Relaxed surfaces of Cu2SbSe2Te (Imm2)

Miller indices refer to the conventional cell with roughly a = 4.0 Å, b = 12.6 Å, c = 5.9 Å. A slab's termination, or an adsorbate's site, needn't be the most stable one. Unless it was free, the lattice is the bulk crystal's, which may come from another functional.

A (100) slab (12 Cu, 6 Sb, 12 Se and 6 Te atoms), relaxed in r2SCAN:
36
Lattice="5.9847 0 0 0 12.631 0 0 0 24.4223" pbc="T T F"
Sb 5.899 0 6.83
Te 4.531 6.315 7.01
Se 4.351 2.054 7.163
Se 4.351 10.577 7.163
Cu 5.47 4.038 7.781
Cu 5.47 8.593 7.781
Se 1.391 3.928 9.145
Sb 2.68 6.315 9.062
Se 1.391 8.703 9.145
Te 1.649 0 9.169
Cu 3.054 2.178 9.17
Cu 3.054 10.453 9.17
Cu 0.008 4.033 11.127
Cu 0.008 8.598 11.127
Sb 5.611 0 11.215
Se 4.281 2.345 11.245
Te 4.703 6.315 11.166
Se 4.281 10.286 11.245
Se 1.288 3.97 13.178
Sb 2.618 6.315 13.208
Se 1.288 8.661 13.178
Te 1.711 0 13.256
Cu 3 2.282 13.295
Cu 3 10.349 13.295
Se 4.383 2.387 15.278
Cu 0.062 4.138 15.252
Te 4.641 6.315 15.253
Cu 0.062 8.493 15.252
Se 4.383 10.244 15.278
Sb 5.672 0 15.36
Cu 2.478 2.277 16.641
Cu 2.478 10.354 16.641
Se 1.358 4.262 17.26
Se 1.358 8.369 17.26
Te 1.539 0 17.412
Sb 2.907 6.315 17.593

A (101) slab (10 Cu, 5 Sb, 10 Se and 5 Te atoms), relaxed in r2SCAN with the first 10 atoms held:
30
Lattice="7.2301 0 0 -3.6151 6.3155 0 0 0 28.6721" pbc="T T F"
Cu -0.977 2.319 11.458
Cu 2.638 3.996 11.458
Se -1.054 2.343 13.856
Se 2.561 3.972 13.856
Te 2.986 0 14.144
Sb 0.103 0 14.641
Cu 3.977 2.319 14.816
Cu 0.362 3.996 14.816
Se 3.9 2.343 17.214
Se 0.285 3.972 17.214
Te 0.354 0 7.148
Se 3.731 2.211 7.327
Se 0.116 4.104 7.327
Sb 4.922 0 7.929
Cu 1.421 2.195 8.098
Cu -2.195 4.12 8.098
Se 1.233 2.322 10.531
Se 4.848 3.993 10.531
Te 5.244 0 10.79
Sb 2.363 0 11.291
Te 0.393 0 17.517
Cu 1.663 2.216 18.141
Cu -1.952 4.1 18.141
Sb 4.757 0 18.285
Se 1.776 2.141 20.582
Se -1.839 4.174 20.582
Cu -0.572 2.193 20.96
Cu 3.044 4.122 20.96
Te 5.55 0 21.621
Sb 2.677 0 21.915

A (121) slab (10 Cu, 5 Sb, 10 Se and 5 Te atoms), relaxed in r2SCAN with the first 12 atoms held:
30
Lattice="7.2301 0 0 -1.3387 7.1528 0 0 0 28.6092" pbc="T T F"
Se -0.116 2.394 11.715
Cu 1.3 0.484 11.787
Cu 4.915 1.964 12.574
Te 3.924 4.327 13.07
Sb 1.041 4.094 13.508
Se -0.116 6.532 13.916
Se 4.838 0.817 14.68
Cu 4.915 6.06 14.752
Cu 2.638 0.388 15.539
Te 1.648 2.751 16.035
Sb 5.995 2.518 16.473
Se 4.838 4.955 16.881
Te 2.089 1.334 6.957
Sb 6.829 0.167 7.458
Se 5.721 2.337 8.107
Se 2.06 3.52 8.492
Cu 3.612 1.787 9.031
Cu -0.081 3.55 9.583
Te 6.107 5.967 9.993
Sb 3.305 5.488 10.494
Se 3.597 0.692 11.094
Se 1.257 6.403 17.719
Cu 2.7 4.409 17.807
Cu -0.974 5.745 18.644
Te 6.311 0.995 18.929
Sb 3.535 0.548 19.773
Se 2.463 2.977 19.757
Cu -0.073 3.151 19.906
Cu 4.444 4.192 19.903
Se -0.914 5.047 20.887

A (010) slab (4 Cu, 2 Sb, 4 Se and 2 Te atoms), relaxed in r2SCAN with the first 4 atoms held:
12
Lattice="4.0569 0 0 0 5.9847 0 0 0 24.5918" pbc="T T F"
Te 2.028 1.748 11.136
Sb 0 5.625 11.136
Cu 2.028 2.945 13.455
Se 0 4.227 13.48
Se 2.028 1.17 7.086
Cu 0 0.222 7.634
Cu 2.028 2.828 8.732
Se 0 4.16 8.757
Se 2.028 1.24 15.157
Cu 0 5.858 15.23
Te 0 4.347 17.369
Sb 2.028 2.345 17.488
